Relaxed point defects in PrZnAsO (P4/nmm)

Each is one defect in a periodic cell, named by the atoms that it adds and removes. Nearby atoms may have rearranged, and its site needn't be the most stable one. Unless it was free, the lattice is the bulk crystal's, which may come from another functional.

One interstitial Pr atom (As16O16Pr17Zn16, charge +2, atomic moments summing to 0.6 μB), loosely relaxed in r2SCAN+rVV10:
65
Lattice="-8.099 -8.099 0 8.099 -8.099 0 0 -8.099 9.0198" pbc="T T T"
Zn 3.061 -11.049 0.009
Zn -2.921 -9.094 0.017
Zn 1.043 -9.054 0.005
Zn 4.999 -9.112 0.007
Zn -0.931 -7.086 0.025
Zn -2.923 -5.077 0.024
Zn 1.04 -5.122 0.007
Zn 5 -5.051 0.014
Zn 3.065 -3.124 0.018
Pr 0.989 -15.187 1.225
As 7.073 -9.184 1.447
As -1.019 -13.087 1.451
As 3.09 -13.137 1.471
As -5.004 -9.131 1.474
As -0.953 -9.082 1.582
As 3.039 -9.084 1.572
As -0.953 -5.091 1.586
As 3.039 -5.091 1.575
Pr -2.991 -15.184 3.333
Pr -7.047 -11.13 3.347
Pr -2.996 -11.131 3.263
Pr 1.052 -11.139 3.348
Pr 5.102 -11.139 3.262
Pr 1.051 -7.086 3.312
Pr -2.995 -7.085 3.365
Pr 1.094 -15.183 4.087
O -5.018 -15.185 4.506
O -7.048 -13.155 4.519
O -3.009 -13.144 4.482
O 5.115 -13.136 4.505
O -5.001 -11.151 4.489
O -0.993 -11.127 4.493
O 3.098 -11.118 4.489
O 7.106 -11.142 4.492
O -2.983 -9.134 4.506
O 1.051 -9.114 4.52
O 5.089 -9.126 4.482
O -0.978 -7.086 4.529
O 1.059 -17.329 4.745
O -1.079 -15.184 4.7
O 1.059 -13.038 4.748
O 3.211 -15.184 4.78
Pr -5.021 -13.161 5.691
Pr 7.124 -13.148 5.702
Pr -0.975 -9.122 5.704
Pr 3.078 -9.108 5.693
Pr -1.08 -17.301 5.8
Pr 3.18 -17.327 5.826
Pr -1.08 -13.067 5.801
Pr 3.181 -13.042 5.827
As 1.045 -19.102 7.376
As -2.865 -15.184 7.383
As 1.032 -15.186 7.438
As 4.957 -15.181 7.372
As 1.049 -11.269 7.38
As -3.009 -19.215 7.5
As -7.034 -15.186 7.51
As -3.007 -11.155 7.501
Zn -4.713 -15.184 8.814
Zn 6.758 -15.176 8.831
Zn 1.043 -20.895 8.86
Zn 1.042 -9.486 8.876
Zn -0.974 -19.119 9.009
Zn 3.014 -15.187 9.017
Zn -0.973 -11.254 9.009

One interstitial Zn atom (As16O16Pr16Zn17, charge +2), loosely relaxed in r2SCAN+rVV10:
65
Lattice="-8.099 -8.099 0 8.099 -8.099 0 0 -8.099 9.0198" pbc="T T T"
Zn -1.011 -11.134 0.011
Zn -7.095 -9.103 0.018
Zn -3.041 -9.101 0.036
Zn 1.007 -9.121 0.022
Zn 5.06 -9.117 0.031
Zn -1.008 -7.093 0.001
Zn 7.093 -7.094 0.002
Zn -1.017 -3.039 0.013
Zn -3.026 -13.163 0.083
Zn -5.057 -11.117 0.064
Zn 3.048 -7.102 0.058
Zn 0.996 -5.066 0.079
As 3.022 -13.156 1.246
As -1.013 -13.167 1.581
As -5.072 -9.102 1.577
As -1.01 -9.114 1.554
As 3.032 -9.121 1.578
As 7.086 -9.114 1.554
As -1.026 -5.07 1.58
As 3.033 -5.062 1.589
Pr 0.922 -15.278 3.273
Pr -3.053 -15.175 3.334
Pr -7.072 -11.157 3.336
Pr -3.05 -11.157 3.333
Pr 0.933 -11.06 3.276
Pr 5.149 -11.054 3.273
Pr -2.941 -7.185 3.27
Pr 1.032 -7.076 3.338
Zn 3.05 -13.185 3.523
O 3.041 -15.076 4.434
O 4.944 -13.168 4.448
O -3.036 -17.219 4.524
O 1.009 -17.209 4.524
O -5.063 -15.199 4.543
O -1.011 -15.192 4.52
O -7.096 -13.165 4.544
O -3.029 -13.165 4.544
O 1.137 -13.168 4.457
O 3.042 -11.261 4.453
O -5.063 -11.131 4.54
O -1.006 -11.141 4.52
O 7.078 -11.138 4.523
O -3.03 -9.115 4.523
O 1.014 -9.124 4.524
O -1.015 -7.096 4.522
Pr 3.037 -17.169 5.682
Pr -5.068 -13.165 5.745
Pr -0.974 -13.168 5.69
Pr 7.039 -13.167 5.682
Pr 3.035 -9.156 5.693
Pr -1.017 -17.214 5.754
Pr -1.013 -9.118 5.754
Pr 3.023 -13.155 6.186
As 0.982 -19.214 7.439
As -7.117 -15.209 7.436
As -3.009 -15.212 7.441
As -3.007 -11.119 7.443
As -3.044 -19.238 7.503
As 1.028 -15.186 7.495
As 5.056 -15.182 7.495
As 1.02 -11.145 7.5
Zn 0.877 -21.262 8.941
Zn 3.038 -19.115 8.906
Zn -5.064 -15.299 8.908
Zn -2.93 -13.166 8.942

O in place of one Pr atom (As16O17Pr15Zn16, charge -3), loosely relaxed in r2SCAN+rVV10:
64
Lattice="-8.099 -8.099 0 8.099 -8.099 0 0 -8.099 9.0198" pbc="T T T"
Zn 3.092 -11.163 0.042
Zn -5.031 -11.131 0.014
Zn -1.055 -11.098 0.014
Zn -3.046 -9.139 0.021
Zn -1.01 -7.081 0.028
Zn 0.995 -5.075 0.038
Zn -1.028 -3.072 0.038
Zn -3.064 -13.088 0.075
Zn -7.004 -9.189 0.12
Zn 1.01 -9.151 0.065
Zn 5.09 -9.153 0.062
Zn -4.99 -7.152 0.119
Zn 3.063 -7.087 0.051
Zn -3.016 -5.048 0.052
O -0.098 -14.137 0.944
As 3.1 -13.165 1.612
As 7.111 -9.19 1.595
As -5.013 -9.149 1.635
As -1.026 -9.074 1.577
As 3.047 -9.12 1.575
As -0.997 -5.088 1.591
As 2.984 -5.048 1.584
As -1.182 -12.903 1.696
Pr -2.946 -15.163 3.316
Pr 1.011 -11.213 3.34
Pr 5.088 -11.162 3.302
Pr 1.014 -7.087 3.336
Pr -7.074 -11.072 3.372
Pr -3.061 -11.114 3.389
Pr -3.097 -7.089 3.371
O -7.078 -13.17 4.541
O -3.056 -13.143 4.545
O 5.097 -13.149 4.534
O 7.076 -11.163 4.524
O -1.029 -11.11 4.543
O 3.072 -11.139 4.482
O 1.021 -9.128 4.49
O 5.074 -9.13 4.462
O -1.006 -7.092 4.544
O 3.068 -7.09 4.468
O -1.155 -15.177 4.641
O -5.044 -11.157 4.571
O -3.014 -9.126 4.57
O 1.02 -17.374 4.698
O 3.206 -15.193 4.701
O 1.012 -13.013 4.661
Pr -0.978 -17.156 5.682
Pr 2.992 -17.165 5.736
Pr -5.045 -13.187 5.718
Pr -0.963 -13.208 5.7
Pr 2.994 -13.193 5.686
Pr 7.084 -13.152 5.733
Pr -0.988 -9.127 5.724
Pr 3.075 -9.135 5.666
As -3.062 -19.209 7.423
As -6.899 -15.355 7.393
As -3.028 -15.182 7.514
As 1.043 -15.228 7.528
As 1.013 -11.156 7.518
As -3.031 -11.133 7.457
As 0.983 -19.34 7.568
As 5.16 -15.119 7.592
Zn 7.244 -15.529 8.846
Zn 1.319 -21.409 8.896

O in place of one Pr atom (As16O17Pr15Zn16, charge -5), loosely relaxed in r2SCAN+rVV10:
64
Lattice="-8.099 -8.099 0 8.099 -8.099 0 0 -8.099 9.0198" pbc="T T T"
Zn -5.04 -11.117 0
Zn -1.079 -11.121 0.01
Zn 3.119 -11.125 0.007
Zn 1.009 -9.165 0.014
Zn -3.078 -9.124 0.023
Zn 5.103 -9.123 0.025
Zn 1.005 -5.078 0.002
Zn -1.024 -3.024 0.007
Zn -5.27 -7.031 0.141
Zn -0.793 -15.128 0.154
Zn -7.087 -8.916 0.251
Zn 1.013 -13.124 0.503
O 1.022 -15.02 1.069
As -1.014 -9.087 1.539
As 3.036 -9.087 1.535
As -1.002 -5.087 1.536
As 3.02 -5.084 1.526
As -4.971 -9.211 1.617
As 7 -9.221 1.621
As -1.214 -13.002 1.651
As 3.237 -13.001 1.654
Pr -2.941 -15.182 3.335
Pr 1.018 -11.232 3.341
Pr -7.082 -11.055 3.34
Pr -3.128 -7.086 3.33
Pr 1.014 -7.097 3.289
Pr -3.054 -11.134 3.354
Pr 5.084 -11.138 3.355
O 1.012 -9.148 4.413
O -1.03 -7.093 4.436
O 3.055 -7.093 4.437
O -1.008 -19.266 4.548
O -3.068 -13.155 4.55
O -1.024 -11.126 4.523
O 3.05 -11.126 4.531
O -3.021 -9.118 4.531
O 5.046 -9.118 4.53
O 1.012 -5.061 4.454
O 5.094 -13.16 4.55
O -5.067 -11.172 4.55
O 1.015 -17.377 4.695
O -1.161 -15.188 4.676
O 3.19 -15.191 4.683
O 1.013 -13.027 4.663
Pr -0.978 -17.17 5.705
Pr 3.003 -17.176 5.712
Pr -5.095 -13.203 5.72
Pr -0.971 -13.205 5.703
Pr 2.993 -13.204 5.706
Pr 7.114 -13.198 5.722
Pr -0.984 -9.104 5.697
Pr 3.001 -9.102 5.695
As -7.097 -15.3 7.188
As -3.039 -19.217 7.397
As -3.019 -11.126 7.4
As -3.139 -15.182 7.546
As 1.007 -15.231 7.485
As 5.158 -15.182 7.546
As 1.013 -11.122 7.548
As 1.021 -19.378 7.603
Zn -3.048 -21.214 9.001
Zn -1.044 -15.193 8.995
Zn 3.068 -15.193 8.993
Zn -3.03 -13.121 9.007

O in place of one Zn atom (As16O17Pr16Zn15, charge +2), relaxed in r2SCAN+rVV10:
64
Lattice="-8.099 -8.099 0 8.099 -8.099 0 0 -8.099 9.0198" pbc="T T T"
Zn -3.031 -13.154 -0.001
Zn 0.937 -13.056 0.011
Zn 0.997 -9.112 0.002
Zn 5.077 -9.111 0
O -5.047 -7.085 0.024
Zn 0.994 -5.051 0.002
Zn -2.953 -4.956 0
Zn 0.93 -1.109 0.006
Zn -0.956 -15.181 0.083
Zn -1.064 -7.085 0.085
As 3.043 -13.305 1.357
As -5.059 -8.979 1.354
As 3.039 -9.149 1.519
As 3.035 -5.018 1.516
As -1.029 -13.143 1.573
As -1.002 -9.125 1.575
As 7.072 -9.121 1.576
As -1.001 -5.042 1.577
Pr -3.028 -15.183 3.321
Pr 1.001 -15.184 3.309
Pr -7.096 -11.158 3.299
Pr -3.018 -11.156 3.304
Pr 1.003 -11.11 3.298
Pr 5.078 -11.112 3.305
Pr -3.019 -7.085 3.313
Pr 1.018 -7.084 3.322
O -3.023 -17.199 4.537
O 1.019 -17.216 4.474
O 3.036 -15.183 4.496
O -7.091 -13.166 4.533
O -3.023 -13.168 4.536
O 1.019 -13.151 4.474
O 5.06 -13.152 4.484
O 3.039 -11.154 4.457
O -5.058 -11.115 4.457
O -1.007 -11.135 4.494
O 7.09 -11.133 4.495
O -3.039 -9.117 4.483
O 1.008 -9.102 4.532
O 3.04 -7.085 4.502
O -1.025 -15.183 4.557
O -0.996 -7.085 4.558
Pr -0.978 -17.232 5.699
Pr 3.038 -17.209 5.688
Pr 3.038 -13.158 5.688
Pr -5.061 -13.14 5.695
Pr -0.978 -13.133 5.699
Pr 7.059 -13.13 5.699
Pr -1.041 -9.139 5.698
Pr 3.038 -9.13 5.695
As -3.012 -19.256 7.424
As 0.998 -19.209 7.428
As 0.992 -11.153 7.424
As -3.012 -11.116 7.427
As 0.923 -15.181 7.48
As 5.15 -15.183 7.476
As -6.664 -15.184 7.769
As -3.44 -15.188 7.763
Zn 3.045 -19.253 8.925
Zn 3.039 -11.12 8.911
Zn -1.008 -19.234 8.997
Zn -2.955 -17.32 9.017
Zn 3.038 -15.182 9.003
Zn -1.009 -11.131 9.001

O in place of one Zn atom (As16O17Pr16Zn15, charge -2), loosely relaxed in r2SCAN+rVV10:
64
Lattice="-8.099 -8.099 0 8.099 -8.099 0 0 -8.099 9.0198" pbc="T T T"
Zn -3.023 -13.137 0.005
Zn -1.036 -11.102 0.033
Zn 1.021 -9.165 0.028
Zn -3.196 -5.205 0.004
Zn -5.01 -11.171 0.064
Zn 3.089 -11.162 0.066
Zn 1.023 -5.2 0.078
Zn 1.132 -1.197 0.071
Zn 1.169 -13.194 0.376
As 7.153 -8.991 1.429
As -1.019 -9.069 1.546
As -5.039 -9.127 1.571
As 3.07 -9.083 1.566
As 3.089 -5.105 1.59
As -1.03 -5.05 1.55
As -1.048 -13.072 1.65
As 3.148 -13.082 1.724
Pr -3.019 -15.157 3.345
Pr 1.07 -15.183 3.284
Pr -7.042 -11.085 3.274
Pr 1.055 -11.116 3.335
Pr 5.046 -11.075 3.322
Pr -3.009 -7.08 3.311
Pr 1.033 -7.059 3.284
Pr -2.991 -11.088 3.36
O -7.061 -13.104 4.428
O -0.99 -19.165 4.466
O -3.014 -17.166 4.537
O 1.045 -17.191 4.53
O -5.071 -15.162 4.541
O -0.963 -15.179 4.489
O 3.064 -15.187 4.525
O 1.045 -13.165 4.508
O -3 -13.14 4.543
O 5.071 -13.128 4.494
O -5.043 -11.102 4.525
O 1.039 -9.079 4.487
O -0.973 -7.07 4.517
O -0.961 -11.101 4.576
O 3.05 -11.086 4.59
O -2.995 -9.078 4.562
Pr -0.996 -17.173 5.726
Pr 3.073 -17.202 5.735
Pr -0.983 -13.17 5.734
Pr 3.06 -13.153 5.719
Pr -5.056 -13.125 5.713
Pr 7.102 -13.103 5.651
Pr -0.905 -9.07 5.784
Pr 3.002 -9.068 5.799
O 1.108 -8.439 7.318
As -3.023 -15.16 7.419
As -3.019 -19.213 7.485
As 1.055 -15.284 7.492
As 5.066 -15.153 7.455
As -7.14 -14.64 7.46
As 1.054 -11.38 7.531
As -3.034 -11.137 7.487
As 1.019 -19.365 7.566
Zn -0.989 -23.077 8.989
Zn 5.083 -17.193 9
Zn -3.168 -17.054 9.008
Zn -1.043 -15.182 8.961
Zn 3.084 -15.198 9.015
Zn -1.01 -11.178 8.992

O in place of one Zn atom (As16O17Pr16Zn15, charge -4), loosely relaxed in r2SCAN+rVV10:
64
Lattice="-8.099 -8.099 0 8.099 -8.099 0 0 -8.099 9.0198" pbc="T T T"
Zn 1.087 -13.181 0.031
Zn -3.018 -13.133 0.004
Zn -1.066 -11.065 0.024
Zn 3.045 -11.096 0.048
Zn 5.093 -9.096 0.035
Zn 3.031 -7.047 0.022
Zn -3.137 -5.114 0.032
Zn 0.925 -5.115 0.001
Zn 1.016 -9.115 0.065
Zn -6.693 -8.589 0.128
As 7.17 -9.081 1.497
As 3.015 -4.976 1.502
As -1.022 -13.141 1.586
As 3.031 -13.078 1.587
As -1 -9.088 1.573
As 3.077 -9.039 1.601
As -1.045 -5.07 1.59
As -5.03 -9.042 1.927
Pr -3.025 -15.164 3.301
Pr 1.063 -15.18 3.306
Pr -7.057 -11.098 3.301
Pr -3.054 -11.089 3.312
Pr 1.028 -11.104 3.309
Pr 5.054 -11.117 3.314
Pr -3.063 -7.085 3.321
Pr 1.002 -7.067 3.312
O -0.998 -19.205 4.485
O -3.009 -17.184 4.5
O -0.997 -15.195 4.48
O -5.062 -15.13 4.488
O 1.021 -13.152 4.47
O -7.075 -13.127 4.498
O -3.058 -13.14 4.492
O 5.05 -13.144 4.499
O -1.021 -11.107 4.494
O 3.038 -11.111 4.531
O 1.002 -9.083 4.528
O -1.018 -7.085 4.515
O 1.007 -17.196 4.563
O 3.036 -15.153 4.609
O -5.062 -11.136 4.571
O -3.015 -9.098 4.6
Pr -1.023 -17.196 5.741
Pr -1.012 -13.166 5.684
Pr 3.024 -13.125 5.731
Pr 7.075 -13.141 5.711
Pr 3.032 -9.071 5.734
Pr 3.034 -17.207 5.751
Pr -5.073 -13.159 5.754
Pr -0.995 -9.1 5.767
As -2.902 -19.347 7.403
As -2.934 -15.054 7.396
As -7.209 -15.009 7.407
As 0.822 -11.38 7.365
As 1.025 -19.195 7.52
As 1.038 -15.249 7.501
As 5.016 -15.194 7.495
As -3.056 -11.109 7.515
O -5.257 -17.419 8.001
Zn 2.99 -11.183 8.68
Zn -1.012 -23.231 8.973
Zn -3.707 -16.673 8.991
Zn -1.052 -15.232 9.015
Zn -0.968 -11.117 9.018

As in place of one O atom (As17O15Pr16Zn16, charge -1), relaxed in r2SCAN+rVV10:
64
Lattice="-8.099 -8.099 0 8.099 -8.099 0 0 -8.099 9.0198" pbc="T T T"
Zn 1.03 -13.174 0.035
Zn 3.034 -11.178 0.013
Zn -5.063 -11.089 0.019
Zn -7.064 -9.096 0.041
Zn -3.058 -9.103 0.035
Zn -5.059 -7.087 0.047
Zn -3.062 -5.067 0.029
As -1.043 -13.148 1.533
As -0.98 -9.139 1.522
As 3.035 -9.101 1.523
As 7.055 -9.121 1.536
As 3.033 -5.07 1.523
As -0.983 -5.036 1.522
As 3.036 -13.149 1.59
As -5.059 -9.12 1.595
Pr -2.732 -7.084 3.134
Pr 0.748 -15.182 3.198
Pr -3.057 -15.183 3.314
Pr -7.104 -11.125 3.298
Pr -3.017 -11.128 3.298
Pr 0.996 -11.142 3.298
Pr 5.081 -11.14 3.299
Pr 1.048 -7.084 3.298
O -1.012 -19.228 4.505
O 0.928 -17.282 4.519
O -5.063 -15.183 4.512
As 3.074 -15.181 4.458
O -3.049 -13.163 4.514
O 0.928 -13.083 4.522
O 5.153 -13.08 4.503
O -5.063 -11.191 4.466
O -1.012 -11.138 4.505
O 3.036 -11.076 4.467
O -2.947 -9.189 4.505
O 1.023 -9.104 4.504
O 5.05 -9.104 4.514
O -0.933 -7.085 4.54
O 1.022 -5.065 4.504
O -1.092 -15.182 4.571
Pr -1.02 -17.232 5.729
Pr -5.07 -13.174 5.714
Pr -1.021 -13.134 5.73
Pr 7.078 -13.141 5.716
Pr -1.02 -9.126 5.716
Pr 3.029 -9.093 5.714
Pr 3.031 -17.448 5.836
Pr 3.028 -12.915 5.839
As 1.019 -15.184 7.42
As 5.079 -15.183 7.429
As 0.998 -19.262 7.471
As -3.023 -19.211 7.481
As -7.067 -15.186 7.491
As -3.049 -15.185 7.5
As -3.021 -11.157 7.48
As 0.997 -11.103 7.477
Zn -1.006 -19.246 8.994
Zn 1.03 -17.193 8.994
Zn 5.046 -17.19 9
Zn -0.958 -15.189 8.976
Zn 3.046 -15.187 8.958
Zn 7.061 -15.189 8.974
Zn 1.026 -13.178 8.996
Zn 5.044 -13.179 9.003
Zn -1.006 -11.12 9.004

As in place of one Pr atom (As17O16Pr15Zn16, charge -2), loosely relaxed in r2SCAN+rVV10:
64
Lattice="-8.099 -8.099 0 8.099 -8.099 0 0 -8.099 9.0198" pbc="T T T"
Zn 1.019 -9.086 0.022
Zn -5.064 -7.08 0.034
Zn 3.012 -7.088 0.008
Zn 1.025 -5.086 0.029
Zn -0.98 -15.181 0.067
Zn 1.007 -13.177 0.079
Zn -7.092 -9.09 0.075
As 3.062 -13.141 1.536
As -5.039 -9.124 1.536
As -1.029 -9.134 1.532
As 3.063 -9.132 1.539
As -1.032 -5.031 1.525
As 3.069 -5.041 1.538
As -1.033 -13.138 1.564
As 7.066 -9.127 1.56
Pr -3.036 -7.081 3.238
Pr 1.031 -7.086 3.247
Pr -2.991 -15.181 3.272
Pr 1.006 -11.159 3.256
Pr -7.091 -11.115 3.253
Pr -3.029 -11.134 3.282
Pr 5.069 -11.136 3.28
As 0.919 -15.146 4.121
O -0.996 -7.084 4.448
O 0.975 -17.337 4.528
O 3.205 -15.172 4.502
O -3.036 -13.159 4.506
O 5.084 -13.15 4.482
O 0.971 -13.084 4.518
O 7.077 -11.158 4.488
O -5.061 -11.139 4.474
O -1.014 -11.119 4.497
O 3.028 -11.14 4.48
O -3.016 -9.115 4.474
O 1.017 -9.109 4.46
O 5.064 -9.108 4.498
O 3.047 -7.084 4.465
O 1.017 -5.066 4.459
O -1.065 -15.171 4.56
Pr 3.019 -17.179 5.648
Pr -1.021 -17.251 5.723
Pr -5.077 -13.156 5.674
Pr 3.041 -13.185 5.67
Pr 7.093 -13.174 5.675
Pr -1.042 -13.113 5.75
Pr -1.01 -9.092 5.673
Pr 3.026 -9.111 5.673
As -3.049 -19.24 7.376
As 1.019 -15.183 7.428
As -3.052 -11.115 7.373
As 1 -19.248 7.484
As -7.079 -15.184 7.483
As -3.035 -15.182 7.464
As 5.087 -15.181 7.491
As 1.004 -11.125 7.478
Zn -3.014 -21.222 9.013
Zn -1.056 -19.261 8.995
Zn -5.035 -19.215 8.983
Zn 3.065 -19.249 8.984
Zn -3.055 -17.234 8.996
Zn 5.079 -17.237 9.015
Zn -0.98 -15.182 9.017
Zn -3.058 -13.122 8.986
Zn -1.054 -11.1 8.982

As in place of one Pr atom (As17O16Pr15Zn16, charge -1, atomic moments summing to 0.6 μB), loosely relaxed in r2SCAN+rVV10:
64
Lattice="-8.099 -8.099 0 8.099 -8.099 0 0 -8.099 9.0198" pbc="T T T"
Zn -0.978 -15.181 0.047
Zn 1.012 -9.114 0.004
Zn -5.069 -7.082 0.026
Zn 1.019 -5.05 0.009
Zn 1.01 -13.177 0.065
Zn -7.09 -9.09 0.059
As 3.053 -13.15 1.542
As -5.046 -9.121 1.538
As -1.02 -9.12 1.53
As 3.045 -9.116 1.532
As 7.065 -9.131 1.544
As 3.05 -5.055 1.53
As -1.023 -5.046 1.523
As -1.034 -13.134 1.551
Pr -2.994 -15.182 3.28
Pr 1.01 -11.178 3.279
Pr -7.088 -11.087 3.281
Pr -3.031 -11.135 3.285
Pr 5.067 -11.136 3.283
Pr -3.076 -7.082 3.28
Pr 1.016 -7.084 3.26
As 0.914 -15.139 3.944
O -3.024 -17.198 4.495
O 0.985 -17.235 4.548
O -0.969 -15.173 4.536
O -3.026 -13.17 4.502
O 0.983 -13.182 4.532
O 5.074 -13.151 4.49
O -5.063 -11.134 4.481
O -1.006 -11.137 4.497
O 3.027 -11.145 4.484
O 7.084 -11.141 4.491
O -3.026 -9.116 4.484
O 1.013 -9.115 4.459
O -1.011 -7.085 4.457
O 3.044 -7.085 4.458
O 1.013 -5.057 4.46
O 3.112 -15.174 4.563
Pr -1.027 -17.249 5.738
Pr 3.04 -17.202 5.69
Pr -5.078 -13.162 5.671
Pr 3.059 -13.163 5.709
Pr 7.095 -13.17 5.679
Pr -1.009 -9.097 5.676
Pr 3.026 -9.107 5.67
Pr -1.047 -13.116 5.759
As -3.038 -19.232 7.393
As -3.049 -11.128 7.391
As 1.013 -19.25 7.468
As -7.075 -15.184 7.47
As -3.04 -15.183 7.451
As 1.015 -15.181 7.467
As 5.098 -15.183 7.475
As 1.012 -11.121 7.459
Zn -3.019 -21.227 9.013
Zn -1.036 -19.252 8.991
Zn 3.062 -19.252 8.997
Zn -5.035 -19.213 8.988
Zn -3.054 -17.229 9.007
Zn 5.075 -17.233 9.015
Zn -1.013 -15.184 9.005
Zn 3.053 -15.185 8.994
Zn -3.059 -13.134 9.002
Zn -1.042 -11.109 8.977

Pr in place of one O atom (As16O15Pr17Zn16, charge +1), loosely relaxed in r2SCAN+rVV10:
64
Lattice="-8.099 -8.099 0 8.099 -8.099 0 0 -8.099 9.0198" pbc="T T T"
Zn 3.045 -11.211 0.077
Zn -5.058 -11.063 0.079
Zn 1.026 -9.195 0.131
Zn -3.053 -9.043 0.089
Zn 3.081 -7.088 0.124
Zn -3.051 -5.132 0.09
Zn 1.026 -4.978 0.134
Zn -1.111 -7.084 0.196
As -1.1 -12.962 1.419
As 6.995 -9.306 1.413
As 3.018 -13.218 1.63
As 3.075 -9.153 1.577
As -5.084 -9.058 1.628
As -1.031 -9.102 1.632
As -1.031 -5.071 1.636
As 3.075 -5.025 1.579
Pr 0.606 -15.188 2.205
Pr -3.003 -15.186 3.206
Pr -7.055 -11.149 3.332
Pr -2.986 -11.137 3.26
Pr 1.044 -11.12 3.332
Pr 5.112 -11.134 3.259
Pr 0.992 -7.086 3.295
Pr -3.037 -7.087 3.384
O -0.791 -15.186 4.244
O 3.06 -7.087 4.444
O -0.999 -19.235 4.519
O -2.99 -17.155 4.469
O -7.071 -13.175 4.532
O -2.99 -13.216 4.469
O -4.994 -11.23 4.49
O -0.998 -11.135 4.52
O 3.105 -11.042 4.491
O 1.028 -9.096 4.533
O 5.088 -13.124 4.553
O -3.01 -9.147 4.554
O -1.001 -7.087 4.566
O 1.104 -17.346 4.693
O 1.104 -13.025 4.69
Pr 1.498 -15.186 5.1
Pr -1.071 -17.266 5.706
Pr -5.028 -13.233 5.704
Pr 7.125 -13.157 5.744
Pr -1.071 -13.105 5.704
Pr -0.974 -9.115 5.744
Pr 3.07 -9.039 5.705
Pr 3.27 -17.582 5.935
Pr 3.27 -12.79 5.935
As 4.943 -15.182 7.396
As 1.044 -19.215 7.461
As -3.02 -19.096 7.499
As -2.997 -15.187 7.475
As -3.018 -11.278 7.496
As 1.043 -11.163 7.46
As -7.116 -15.187 7.575
As 0.94 -15.186 7.797
Zn 5.004 -17.265 8.926
Zn 6.881 -15.181 8.945
Zn 5.006 -13.105 8.937
Zn 0.997 -21.144 8.958
Zn -0.986 -19.078 8.999
Zn -5.015 -15.188 8.984
Zn -0.987 -11.293 9.004
Zn 0.989 -9.231 8.951

Pr in place of one O atom (As16O15Pr17Zn16, charge +3), loosely relaxed in r2SCAN+rVV10:
64
Lattice="-8.099 -8.099 0 8.099 -8.099 0 0 -8.099 9.0198" pbc="T T T"
Zn 3.047 -11.181 0.039
Zn -5.055 -11.097 0.041
Zn -3.053 -9.086 0.052
Zn 3.105 -7.088 0.132
Zn -3.053 -5.096 0.051
Zn 1.021 -9.248 0.182
Zn -1.192 -7.087 0.217
Zn 1.021 -4.925 0.186
As 7.044 -9.133 1.441
As -1.051 -13.133 1.451
As 3.023 -13.192 1.593
As -1.058 -9.155 1.633
As 3.102 -9.161 1.594
As -5.079 -9.086 1.592
As -1.059 -5.019 1.634
As 3.1 -5.018 1.596
Pr 0.794 -15.188 2.426
Pr -2.999 -11.152 3.249
Pr 5.1 -11.119 3.247
Pr -2.985 -15.186 3.268
Pr -7.051 -11.145 3.323
Pr 1.048 -11.126 3.324
Pr -3.043 -7.086 3.343
Pr 1.005 -7.087 3.267
O -0.794 -15.185 4.385
O 3.058 -7.087 4.439
O -0.998 -19.231 4.492
O -2.994 -17.174 4.489
O -2.994 -13.197 4.489
O 5.062 -13.13 4.519
O -5.004 -11.229 4.484
O -0.998 -11.138 4.494
O 3.096 -11.043 4.485
O -3.037 -9.141 4.521
O 1.026 -9.099 4.498
O -1.014 -7.087 4.512
O 1.026 -5.074 4.496
O 1.108 -17.3 4.658
O 1.108 -13.069 4.659
Pr 1.387 -15.185 5.317
Pr -1.099 -17.314 5.73
Pr -5.051 -13.236 5.691
Pr 7.119 -13.169 5.691
Pr -1.098 -13.057 5.731
Pr -0.98 -9.102 5.693
Pr 3.048 -9.036 5.692
Pr 3.258 -17.581 5.885
Pr 3.258 -12.79 5.884
As 4.92 -15.181 7.351
As -3.008 -19.164 7.502
As 1.036 -19.234 7.465
As -7.1 -15.184 7.474
As -3.016 -15.189 7.468
As -3.007 -11.211 7.501
As 1.034 -11.14 7.466
As 0.92 -15.183 7.972
Zn 6.961 -15.175 8.828
Zn 1.032 -21.21 8.946
Zn 1.028 -9.162 8.94
Zn -0.987 -19.188 9.002
Zn 5.01 -17.21 8.952
Zn -5.031 -15.193 8.964
Zn 5.01 -13.157 8.966
Zn -0.99 -11.187 9.003

Pr in place of one O atom (As16O15Pr17Zn16, charge +5), loosely relaxed in r2SCAN+rVV10:
64
Lattice="-8.099 -8.099 0 8.099 -8.099 0 0 -8.099 9.0198" pbc="T T T"
Zn -1.003 -3.145 0.001
Zn 3.011 -11.198 0.111
Zn -5.088 -11.075 0.11
Zn 1.034 -9.151 0.088
Zn -3.07 -9.02 0.125
Zn -1.049 -7.089 0.056
Zn 3.084 -7.088 0.104
Zn -3.07 -5.156 0.125
Zn 1.034 -5.025 0.085
As -1.152 -13.096 1.39
As 6.948 -9.173 1.396
As 2.955 -13.249 1.649
As -1.005 -9.092 1.603
As 3.052 -9.133 1.59
As -1.004 -5.082 1.601
As 3.051 -5.042 1.588
As -5.138 -9.026 1.65
Pr 0.59 -15.185 2.162
Pr -2.864 -7.086 3.246
Pr -2.991 -15.185 3.283
Pr -3.017 -11.146 3.308
Pr 5.082 -11.125 3.307
Pr 1.047 -7.086 3.297
Pr -7.038 -11.174 3.38
Pr 1.063 -11.096 3.382
O -0.578 -15.185 4.358
O 3.086 -7.086 4.441
O -2.948 -17.152 4.5
O -7.069 -13.183 4.546
O -2.948 -13.218 4.502
O 4.936 -13.24 4.55
O -4.987 -11.262 4.543
O 7.083 -11.153 4.516
O -1.015 -11.118 4.515
O 3.113 -11.009 4.543
O 1.03 -9.087 4.547
O -0.992 -7.087 4.513
O -3.163 -9.032 4.551
O 1.164 -17.349 4.759
O 1.165 -13.022 4.756
Pr 1.72 -15.186 4.874
Pr -1.019 -17.27 5.732
Pr -5.022 -13.272 5.72
Pr 7.102 -13.174 5.703
Pr -1.016 -13.101 5.732
Pr -0.997 -9.099 5.703
Pr 3.078 -9 5.72
Pr 3.229 -17.701 6.062
Pr 3.228 -12.67 6.058
As 4.847 -15.188 7.306
As 1 -19.248 7.503
As -7.131 -15.187 7.51
As -3.004 -15.187 7.478
As 1 -11.12 7.504
As -3.03 -19.088 7.563
As 1.044 -15.188 7.599
As -3.028 -11.289 7.565
Zn 6.863 -15.185 8.716
Zn 4.948 -17.244 8.939
Zn 4.943 -13.134 8.932
Zn 0.99 -21.189 8.95
Zn -1.003 -19.119 9.018
Zn -5.036 -15.19 8.973
Zn 0.992 -9.181 8.956
